Relaxed surfaces of Zn3Ge2TiN6 (Pna21)

Miller indices refer to the conventional cell with roughly a = 16.6 Å, b = 6.5 Å, c = 5.2 Å. A slab's termination, or an adsorbate's site, needn't be the most stable one. Unless it was free, the lattice is the bulk crystal's, which may come from another functional.

A (100) slab (8 Ge, 24 N, 4 Ti and 12 Zn atoms), relaxed in r2SCAN:
48
Lattice="5.2032 0 0 0 6.4392 0 0 0 29.6844" pbc="T T F"
N 3.143 0.902 7.439
N 3.342 4.036 7.529
Zn 5.01 0.827 7.705
Ge 5.058 4.051 7.822
N 0.659 2.509 8.246
Ti 2.623 2.399 8.262
Zn 2.597 5.7 8.304
N 0.584 5.59 8.486
N 3.168 2.311 10.194
Zn 5.192 2.408 10.289
Ge 0.006 5.66 10.31
N 3.353 5.727 10.335
N 0.758 0.719 11.081
Ge 2.639 0.81 11.124
Zn 2.627 4.01 11.125
N 0.584 4.134 11.173
N 3.171 0.861 12.926
Zn 0.01 0.762 13.013
Ti 0.01 3.999 13.021
N 3.303 3.895 13.079
N 0.747 2.446 13.842
Ge 2.606 2.372 13.874
Zn 2.612 5.608 13.927
N 0.57 5.531 14.044
N 3.171 2.312 15.64
Zn 0.011 2.388 15.758
Ge 0.005 5.592 15.81
N 3.348 5.665 15.843
N 0.702 0.676 16.606
Ti 2.612 0.779 16.664
Zn 2.611 3.982 16.672
N 0.57 4.08 16.758
N 3.186 0.915 18.511
Zn 0.026 0.791 18.559
N 3.36 3.939 18.603
Ge 0.038 4.03 18.561
N 0.752 2.507 19.349
Ge 2.607 2.44 19.375
Zn 2.59 5.627 19.395
N 0.566 5.53 19.491
N 3.186 2.37 21.198
Zn 5.198 2.48 21.38
Ti 0.021 5.619 21.423
N 3.26 5.729 21.438
Ge 2.456 0.831 21.863
Zn 2.408 4.047 21.979
N 0.74 0.816 22.156
N 0.541 4.122 22.246

A (010) slab (16 Ge, 48 N, 8 Ti and 24 Zn atoms), relaxed in r2SCAN:
96
Lattice="5.2032 0 0 0 16.5827 0 0 0 26.2412" pbc="T T F"
N 3.304 3.041 7.385
N 3.339 8.683 7.37
N 3.423 14.224 7.4
Ti 5.193 14.263 7.375
N 0.584 4.874 7.621
N 0.581 10.592 7.558
Zn 2.504 4.752 7.703
Ge 5.018 8.958 7.746
Zn 2.492 10.375 7.656
Zn 2.512 15.872 7.748
N 0.575 16.007 7.664
Ge 4.984 3.277 7.792
N 0.612 7.821 8.938
N 0.582 13.273 8.945
N 0.572 2.179 9.037
Zn 2.629 7.785 9.003
Zn 2.62 13.334 9.013
Ge 5.195 0.402 9.094
Zn 2.592 2.226 9.062
Ti 0.01 5.977 9.055
N 3.342 11.45 9.14
Ge 5.198 11.538 9.056
N 3.334 0.352 9.221
N 3.299 5.88 9.194
N 0.695 10.704 10.583
Zn 0.009 14.286 10.637
N 0.736 16.205 10.622
Ge 2.595 5.101 10.741
N 0.736 5.169 10.651
Zn 0.024 8.772 10.728
Ti 2.611 10.61 10.702
Ge 2.604 16.115 10.73
N 3.159 3.334 10.792
Zn 5.201 3.256 10.764
N 3.183 8.764 10.807
N 3.165 14.334 10.762
N 3.172 0.479 12.213
N 3.168 6.052 12.249
N 3.165 11.63 12.234
Zn 0.008 0.459 12.311
Ti 2.606 2.318 12.335
Zn 0.01 6.002 12.339
Ge 2.625 7.838 12.313
Zn 0.004 11.542 12.301
N 0.736 13.446 12.343
Ge 2.594 13.394 12.271
N 0.689 2.386 12.444
N 0.752 7.925 12.416
N 3.354 8.658 13.826
N 3.291 14.196 13.798
N 3.338 3.137 13.898
Zn 2.606 5.041 13.941
Ge 0.024 8.744 13.928
Zn 2.612 10.58 13.902
Ti 0.004 14.265 13.906
Zn 2.609 16.124 13.93
Ge 5.195 3.189 13.97
N 0.564 4.953 14.007
N 0.566 10.53 13.992
N 0.571 16.104 14.029
N 0.581 7.819 15.435
N 0.557 13.249 15.449
Ge 0.002 0.468 15.511
N 0.563 2.249 15.479
Ti 0.009 5.972 15.539
Zn 2.625 7.811 15.513
Ge 5.197 11.482 15.5
Zn 2.6 13.327 15.478
N 3.338 0.378 15.619
Zn 2.61 2.296 15.604
N 3.337 11.414 15.59
N 3.297 5.879 15.658
N 0.697 10.702 17.047
N 0.732 16.231 17.02
N 0.74 5.133 17.101
Ge 2.594 16.181 17.147
Zn 0.019 3.249 17.229
Ge 2.597 5.045 17.185
Zn 0.027 8.797 17.238
Ti 2.611 10.605 17.186
N 3.173 14.404 17.204
Zn 5.194 14.356 17.179
N 3.184 3.309 17.296
N 3.214 8.762 17.304
Ge 2.383 13.306 18.449
Zn 5.113 0.71 18.493
Ge 2.417 7.625 18.496
Zn 5.105 11.83 18.538
N 3.176 0.575 18.577
Zn 5.093 6.208 18.585
N 3.186 11.709 18.62
N 3.183 5.991 18.683
N 0.822 2.358 18.841
Ti 2.591 2.319 18.866
N 0.737 7.899 18.871
N 0.702 13.542 18.856

A (320) slab (32 Ge, 96 N, 16 Ti and 48 Zn atoms), relaxed in r2SCAN:
192
Lattice="5.2032 0 0 0 38.3811 0 0 0 24.2884" pbc="T T F"
N 0.568 3.004 7.435
Ti 2.563 6.249 7.376
N 0.835 6.292 7.42
N 0.742 9.569 7.435
N 0.584 15.784 7.421
N 0.658 19.21 7.361
N 0.545 28.535 7.425
N 0.693 31.911 7.429
Ti 2.592 35.096 7.498
N 0.539 25.476 7.635
N 0.608 38.209 7.644
N 0.589 12.749 7.696
N 0.708 22.436 7.675
N 0.813 35.209 7.662
Zn 2.421 3.11 7.763
Ge 2.458 9.485 7.773
Zn 2.496 12.74 7.81
Zn 2.433 15.939 7.764
Ge 2.317 19.163 7.833
Zn 2.445 25.493 7.822
Zn 2.398 28.679 7.764
Zn 5.12 17.495 7.884
Ge 2.436 22.319 7.931
Ge 2.368 31.891 7.857
Zn 2.5 38.276 7.887
N 3.216 7.915 8.186
Zn 5.173 30.221 8.161
Zn 0.018 4.678 8.297
Zn 0.023 7.868 8.26
N 3.283 10.999 8.271
Ti 0.023 11.111 8.305
Ge 5.2 27.105 8.342
N 3.204 33.478 8.273
Ti 0.02 1.532 8.352
Ge 0.045 14.381 8.387
N 3.196 17.688 8.39
N 3.173 20.73 8.361
Zn 5.167 20.713 8.386
N 3.336 23.802 8.413
Ge 0.009 23.956 8.446
Zn 0.016 33.488 8.367
N 3.378 36.56 8.375
N 3.177 4.822 8.484
N 3.33 27.068 8.531
N 3.184 30.386 8.497
Ge 0.053 36.701 8.466
N 3.28 1.537 8.578
N 3.365 14.326 8.557
N 0.741 1.586 10.204
N 0.56 10.978 10.194
N 0.765 14.353 10.168
N 0.707 27.126 10.151
Ge 2.581 1.602 10.32
Ge 2.604 4.743 10.27
N 0.744 4.854 10.289
N 0.568 7.901 10.29
Zn 2.598 7.852 10.255
Zn 2.584 11.124 10.313
Ge 2.628 14.349 10.297
Ti 2.664 17.55 10.333
N 0.541 23.86 10.258
Ti 2.597 27.133 10.33
Ge 2.594 30.327 10.319
N 0.749 30.414 10.314
N 0.568 36.63 10.277
N 0.808 17.684 10.434
Zn 2.571 23.96 10.435
Zn 2.608 33.536 10.351
N 0.584 33.57 10.387
Zn 2.61 36.73 10.353
N 0.571 20.703 10.461
Zn 2.591 20.711 10.502
N 3.175 3.187 11.117
N 3.354 6.213 11.125
Ge 0.023 6.321 11.134
Ge 5.199 9.479 11.108
Zn 0.04 12.735 11.117
N 3.232 15.895 11.109
N 3.182 28.782 11.119
Zn 0.011 0 11.189
N 3.171 0.09 11.223
Zn 0.014 3.167 11.179
N 3.337 9.47 11.214
N 3.196 12.812 11.198
Zn 0.073 15.955 11.179
Zn 0.019 25.576 11.244
Zn 0.022 28.732 11.176
N 3.3 31.817 11.157
Ti 0.022 31.904 11.201
Ge 0.027 35.124 11.218
Ge 0.051 19.119 11.281
N 3.392 19.055 11.262
Ti 0.003 22.346 11.291
N 3.356 35.116 11.344
N 3.282 22.348 11.435
N 3.18 25.607 11.375
N 0.579 6.292 12.914
N 0.68 9.551 12.854
N 0.755 35.164 12.944
Zn 2.621 6.323 13.044
Ti 2.604 9.554 12.998
N 0.791 12.844 13.027
Ge 2.653 12.78 13.008
N 0.699 0.082 13.131
Zn 2.624 3.167 13.112
Zn 2.675 15.945 13.11
N 0.595 19.088 13.091
N 0.735 22.429 13.075
Zn 2.616 28.733 13.109
N 0.569 31.809 13.066
Zn 2.613 31.9 13.099
Ge 2.629 35.156 13.07
Ti 2.624 38.377 13.088
N 0.58 3.118 13.169
N 0.631 16.004 13.18
Zn 2.641 19.164 13.171
Ge 2.597 22.42 13.181
Ge 2.624 25.578 13.154
N 0.753 25.686 13.163
N 0.574 28.712 13.171
N 3.172 11.197 13.828
Zn 5.193 11.189 13.787
Zn 5.172 7.939 13.853
N 3.409 14.215 13.854
Zn 0.008 33.55 13.936
Zn 0.007 36.744 13.937
N 3.185 36.71 13.901
N 3.351 1.485 13.975
Ge 5.196 1.573 13.969
Ti 5.199 4.766 13.958
N 3.143 8.039 14.03
Ti 0.062 14.349 13.955
Ge 0.026 17.551 13.992
Zn 5.185 20.775 13.975
N 3.169 23.999 13.999
Zn 5.199 24.048 14.034
N 3.346 27.046 13.999
Ge 0.002 27.156 14.019
Ge 5.182 30.297 13.968
N 3.169 33.65 14.011
N 3.309 4.774 14.138
N 3.367 17.547 14.12
N 3.162 20.922 14.094
N 3.343 30.313 14.084
N 0.764 17.573 15.732
N 0.678 30.363 15.711
N 0.583 1.513 15.791
N 0.729 4.832 15.757
Ge 2.611 7.944 15.843
N 0.575 27.078 15.804
Ge 2.655 33.579 15.823
Ge 2.598 4.794 15.947
N 0.735 8.098 15.876
N 0.571 11.169 15.928
Zn 2.565 11.187 15.903
N 0.595 14.211 15.899
Ge 2.646 17.518 15.902
Ti 2.622 30.367 15.936
N 0.777 33.72 15.914
Zn 2.618 36.792 15.921
Ti 2.624 20.788 15.983
N 0.682 20.9 16.017
Zn 2.624 24.032 16.029
Zn 2.619 27.221 15.992
N 0.602 36.803 16.016
Zn 2.571 1.678 16.127
N 0.614 23.984 16.102
Ge 4.969 0.009 16.431
Ge 5.037 9.58 16.358
Zn 2.518 14.405 16.405
Zn 5.102 32.005 16.401
Zn 5 3.221 16.525
Zn 5.047 6.406 16.466
Ge 4.919 12.736 16.456
Zn 5.035 15.96 16.525
Zn 5.098 19.159 16.478
Ge 5.059 22.415 16.516
Zn 5.023 28.79 16.525
N 3.31 9.463 16.613
N 3.19 19.15 16.593
N 3.21 32.071 16.645
N 3.414 35.071 16.627
N 3.141 6.423 16.654
Ti 5.193 35.185 16.791
N 3.147 3.364 16.863
N 3.26 12.689 16.927
N 3.186 16.115 16.867
N 3.343 22.331 16.853
N 3.437 25.607 16.869
Ti 5.165 25.651 16.913
N 3.169 28.895 16.854
N 3.295 38.369 16.86

A (310) slab (24 Ge, 72 N, 12 Ti and 36 Zn atoms), relaxed in r2SCAN with the first 60 atoms held:
144
Lattice="5.2032 0 0 0 25.4588 0 0 0 27.6781" pbc="T T F"
N 0.552 5.701 11.544
N 0.563 14.161 11.458
Zn 2.605 14.265 11.521
N 0.549 22.584 11.545
Zn 2.591 22.705 11.517
Zn 2.596 5.814 11.565
Zn 5.197 24.531 11.833
Zn 5.192 7.64 11.881
N 3.151 7.761 11.853
Zn 0.003 16.08 11.877
N 3.164 16.183 11.94
N 3.153 24.644 11.854
Zn 2.596 19.68 12.541
Zn 2.605 2.757 12.569
Zn 2.591 11.254 12.615
N 0.552 19.718 12.65
N 0.563 2.834 12.662
N 0.549 11.245 12.738
Ge 0.002 4.582 12.935
Ti 5.196 13.078 12.95
Ge 5.186 21.483 12.922
N 3.328 21.507 13.003
N 3.334 4.597 13.052
N 3.281 13.114 13.071
Ti 2.595 8.248 13.634
Ge 2.603 16.718 13.627
N 0.732 16.836 13.624
Ge 2.584 25.18 13.557
N 0.727 25.264 13.569
N 0.68 8.373 13.65
N 3.281 1.399 13.942
Ti 5.196 1.524 13.958
N 3.328 9.966 14.024
Ge 5.186 10.05 14.035
N 3.334 18.395 13.969
Ge 0.002 18.512 13.966
N 0.732 5.174 14.541
N 0.68 22.117 14.521
N 0.727 13.724 14.589
Ti 2.595 22.152 14.643
Ge 2.603 5.189 14.657
Ge 2.584 13.748 14.671
N 3.164 6.938 14.93
N 3.153 15.513 14.943
N 3.151 23.986 14.855
Zn 0.003 7.015 15.023
Zn 5.192 23.977 14.978
Zn 5.197 15.55 15.051
N 0.549 2.011 15.739
Zn 2.591 2.132 15.711
N 0.552 10.587 15.738
N 0.563 19.047 15.653
Zn 2.605 19.151 15.715
Zn 2.596 10.699 15.759
Zn 5.197 3.958 16.027
N 3.153 4.071 16.048
N 3.151 12.646 16.048
Zn 5.192 12.526 16.075
Zn 0.003 20.966 16.072
N 3.164 21.069 16.134
N 0.558 0.803 7.363
Zn 2.427 1.069 7.544
N 3.144 2.834 7.723
Zn 5.02 2.505 7.845
N 0.566 14.788 8.427
N 0.565 6.492 8.648
Zn 2.462 14.893 8.575
N 0.571 23.415 8.562
Zn 2.513 6.485 8.734
Ti 0.02 8.21 8.721
Ge 5.178 16.548 8.677
Zn 2.477 23.473 8.653
Ge 0.016 25.186 8.7
N 3.378 8.254 8.883
N 3.359 16.537 8.876
N 3.342 25.178 8.86
Ti 2.595 3.38 9.346
N 0.641 3.517 9.393
N 0.737 20.341 9.377
N 0.735 11.924 9.481
Ge 2.478 11.91 9.748
N 3.361 13.477 9.699
Ge 0.034 13.626 9.718
Ge 2.462 20.385 9.666
N 3.281 21.973 9.655
Ti 0.024 22.097 9.703
N 3.344 5.144 9.809
Ge 5.181 5.157 9.828
N 0.754 8.871 10.343
N 0.695 17.217 10.308
N 0.724 0.289 10.382
Ti 2.6 17.264 10.416
Ge 2.595 0.351 10.482
Ge 2.606 8.827 10.467
N 3.154 2.082 10.739
N 3.201 10.599 10.739
Zn 0.016 19.07 10.744
N 3.207 19.097 10.674
Zn 5.201 2.141 10.821
Zn 0.012 10.637 10.872
Zn 2.592 24.623 16.74
Zn 2.598 7.62 16.785
N 0.558 7.696 16.829
Zn 2.597 16.119 16.834
N 0.551 24.585 16.821
N 0.588 16.143 16.919
Ge 5.168 0.895 17.112
Ge 5.195 9.408 17.114
N 3.322 0.944 17.193
N 3.326 9.495 17.196
Ti 0.013 17.976 17.166
N 3.296 17.961 17.304
N 0.754 4.649 17.764
Ge 2.6 4.587 17.796
N 0.755 21.731 17.796
Ge 2.614 21.696 17.824
Ti 2.619 13.131 17.896
N 0.67 13.264 17.935
Ge 5.05 14.848 17.933
N 3.256 6.284 18.16
Ti 5.201 6.37 18.231
N 3.328 14.893 18.226
N 3.358 23.306 18.173
Ge 0.03 23.435 18.222
Ge 2.491 18.909 18.625
N 0.662 1.49 18.748
N 0.743 10.056 18.724
N 0.743 18.673 18.766
Ti 2.606 1.609 18.932
Zn 5.103 3.294 18.888
Ge 2.618 10.034 18.884
Zn 5.075 11.748 18.942
N 3.202 3.405 19.035
N 3.168 11.816 19.023
Zn 5.114 20.458 19.002
N 3.197 20.452 19.135
Zn 2.452 7.236 19.739
Zn 2.465 24.257 19.785
N 0.573 6.946 19.852
N 0.603 23.883 19.864
Zn 5.038 0.171 20.083
Zn 5.035 8.679 20.059
N 3.17 8.964 20.213
N 3.191 0.493 20.279

A (210) slab (24 Ge, 72 N, 12 Ti and 36 Zn atoms), relaxed in r2SCAN with the first 68 atoms held:
144
Lattice="5.2032 0 0 0 20.9961 0 0 0 30.2583" pbc="T T F"
Ge 2.584 0.61 11.605
N 3.334 5.303 11.845
Ge 0.002 5.419 11.866
N 0.552 18.295 12.019
Zn 2.596 18.401 12.062
N 3.153 2.284 12.224
Zn 5.197 2.3 12.338
Zn 2.605 15.205 12.436
N 0.563 15.263 12.542
Zn 5.192 20.128 12.737
N 3.151 20.251 12.734
Ge 2.584 12.034 12.797
N 0.727 12.114 12.825
N 0.68 8.84 13.13
Ge 0.002 16.921 13.159
Ti 2.595 8.85 13.256
N 3.334 16.913 13.276
N 3.281 13.601 13.509
N 0.563 5.606 13.626
Ti 5.196 13.72 13.551
Zn 2.605 5.695 13.707
N 3.151 10.605 13.83
Zn 5.192 10.571 13.949
Zn 2.591 2.526 14.178
N 0.549 2.492 14.296
Zn 0.003 7.402 14.419
N 3.164 7.491 14.501
Ti 2.595 20.373 14.576
N 0.68 20.492 14.617
Ti 5.196 4.247 14.87
N 0.732 17.181 14.85
N 3.281 4.257 14.996
Ge 2.603 17.172 14.967
N 3.328 0.983 15.301
Ge 5.186 1.063 15.329
N 0.549 13.842 15.393
Zn 2.591 13.965 15.389
N 3.164 18.831 15.585
Zn 0.003 18.888 15.691
Zn 2.596 10.797 15.789
N 0.552 10.812 15.903
Zn 5.197 15.692 16.064
N 3.153 15.798 16.107
Ge 2.603 7.678 16.261
N 0.732 7.794 16.281
Ge 5.186 12.487 16.522
N 0.727 4.552 16.606
N 3.328 12.495 16.606
Ge 2.584 4.559 16.69
N 3.334 9.253 16.931
Ge 0.002 9.368 16.951
N 0.552 1.248 17.105
Zn 2.596 1.355 17.148
N 3.153 6.234 17.309
Zn 5.197 6.249 17.423
Zn 2.605 19.155 17.521
N 0.563 19.212 17.628
Zn 5.192 3.081 17.823
N 3.151 3.205 17.82
Ge 2.584 15.984 17.883
N 0.727 16.064 17.911
N 0.68 12.789 18.216
Ge 0.002 20.871 18.245
Ti 2.595 12.8 18.342
N 3.334 20.862 18.362
N 3.281 17.55 18.595
Ti 5.196 17.669 18.636
N 0.563 9.556 18.711
N 0.58 11.322 7.473
Zn 2.485 11.329 7.64
N 0.716 8.141 7.748
Ti 2.541 4.83 8.122
Ge 2.439 8.085 8.085
Ge 5.167 12.914 8.143
N 0.814 4.895 8.16
N 3.346 12.95 8.233
N 3.266 9.661 8.345
Ti 0.002 9.772 8.382
N 0.557 1.647 8.589
N 3.199 6.596 8.7
Zn 0.002 6.552 8.816
Zn 2.41 1.787 8.902
N 0.604 19.51 9.196
Zn 0.004 3.406 9.263
N 3.156 3.579 9.414
Zn 2.496 19.603 9.418
Ti 2.6 16.394 9.461
N 0.813 16.53 9.616
Ti 0.022 0.3 9.696
N 0.741 13.255 9.808
N 3.278 0.324 9.891
Ge 2.609 13.258 9.895
N 3.376 17.967 10.129
Ge 0.052 18.126 10.212
N 0.534 9.902 10.264
Zn 2.566 10.052 10.373
N 3.194 14.913 10.484
Zn 0.028 14.973 10.611
Zn 2.578 6.809 10.774
N 0.549 6.872 10.8
Zn 5.196 11.726 10.999
N 3.158 11.868 11.021
Ge 2.578 3.727 11.198
N 0.72 3.853 11.199
Ge 5.191 8.541 11.42
N 0.732 0.594 11.518
N 3.324 8.553 11.485
Zn 2.607 9.599 18.825
N 3.136 14.547 18.925
Zn 5.155 14.527 18.928
Zn 2.602 6.459 19.286
N 0.547 6.432 19.353
Zn 5.162 11.309 19.429
N 3.133 11.436 19.573
Ti 2.603 3.318 19.713
N 0.677 3.44 19.711
Ti 5.19 8.154 19.949
N 0.748 0.114 19.952
Ge 2.632 0.102 20.121
N 3.288 8.202 20.106
N 3.346 4.937 20.426
Zn 5.103 1.825 20.484
Ge 0.003 4.998 20.482
N 0.554 17.79 20.539
N 3.188 1.787 20.583
Zn 2.526 18.023 20.834
N 0.554 14.787 21.022
Zn 2.547 14.802 21.004
Zn 5.032 19.639 20.959
N 3.167 19.778 21.213
Ge 4.901 16.415 21.339
Ge 2.599 11.582 21.381
N 0.723 11.738 21.399
N 0.717 8.481 21.726
Ge 5.025 13.271 21.675
N 3.233 16.445 21.768
Ge 2.588 8.489 21.89
N 3.296 13.193 21.935
Zn 2.48 5.574 22.133
N 0.614 5.225 22.175
Zn 5.041 10.127 22.215
N 3.134 10.186 22.391
Zn 5.018 6.864 22.706
N 3.167 7.165 22.967

A (110) slab (16 Ge, 48 N, 8 Ti and 24 Zn atoms), relaxed in r2SCAN:
96
Lattice="5.2032 0 0 0 17.789 0 0 0 26.971" pbc="T T F"
N 0.581 8.97 7.464
Zn 2.485 8.826 7.615
N 0.559 12.046 7.733
N 3.336 7.149 8.02
Zn 2.417 12.085 8.085
Ge 5.015 7.56 8.263
N 0.687 15.368 8.305
Ge 0.007 10.487 8.403
N 3.341 10.395 8.577
Zn 5.169 13.575 8.732
Ge 2.36 15.264 8.723
Ti 2.579 0.698 8.886
N 0.8 0.795 9.075
N 3.182 13.682 9.1
N 3.191 16.773 9.393
Zn 0.005 16.763 9.487
N 0.59 3.753 9.609
Zn 2.5 3.783 9.796
N 0.606 6.921 9.794
Zn 2.618 6.954 9.856
N 3.363 2.006 9.99
Ge 0.033 2.111 10.126
N 0.714 10.189 10.197
Ti 2.612 10.143 10.354
Ti 0.013 5.27 10.584
N 3.304 5.257 10.767
Ge 2.593 13.31 10.883
N 0.748 13.414 10.903
Zn 0.036 8.487 11.076
N 3.195 8.488 11.17
N 3.184 11.66 11.422
Zn 0.023 11.598 11.463
N 0.573 16.523 11.495
Zn 2.599 16.485 11.452
N 0.553 1.772 11.898
Zn 2.599 1.863 11.985
Ti 0.016 14.736 12.012
N 3.293 14.654 11.96
N 0.744 5.098 12.362
Ge 2.596 5.089 12.488
Ge 0.015 0.126 12.573
N 3.343 0.104 12.687
Ge 2.632 8.183 12.908
N 0.76 8.293 12.962
Zn 0.003 3.351 13.097
N 3.161 3.437 13.127
N 0.576 11.28 13.437
Zn 2.618 11.287 13.354
N 3.177 6.509 13.534
Zn 0.016 6.502 13.617
N 0.559 14.352 13.844
Zn 2.605 14.438 13.874
N 3.362 9.496 14.009
Ge 0.03 9.606 14.063
N 0.742 17.685 14.284
Ge 2.617 17.663 14.398
Ge 5.198 12.7 14.482
N 3.346 12.691 14.609
N 0.691 3.135 15.011
Ti 2.618 3.053 14.959
Zn 5.201 15.926 14.986
N 3.155 16.017 15.072
N 3.175 1.266 15.475
Zn 5.201 1.304 15.519
N 0.582 6.129 15.548
Zn 2.625 6.191 15.508
N 0.593 9.301 15.801
Zn 2.638 9.302 15.895
N 3.35 4.375 16.068
Ge 5.195 4.479 16.088
N 0.702 12.532 16.203
Ti 2.614 12.519 16.387
Ti 0.011 7.646 16.617
N 3.316 7.6 16.774
Ge 2.635 15.678 16.845
N 0.762 15.782 16.981
Zn 0.017 10.835 17.115
N 3.207 10.868 17.177
Zn 5.102 14.006 17.175
N 3.192 14.035 17.362
Zn 2.607 1.026 17.484
N 0.589 1.016 17.578
N 0.581 4.107 17.871
N 3.402 16.994 17.896
Ti 5.181 17.091 18.085
Ge 4.962 2.525 18.248
Zn 2.567 4.214 18.239
N 0.739 7.394 18.394
Ge 2.609 7.302 18.568
N 3.289 2.421 18.666
Ge 2.413 10.229 18.708
Zn 5.018 5.704 18.886
N 0.735 10.64 18.951
N 3.161 5.743 19.238
Zn 5.087 8.963 19.356
N 3.182 8.819 19.507
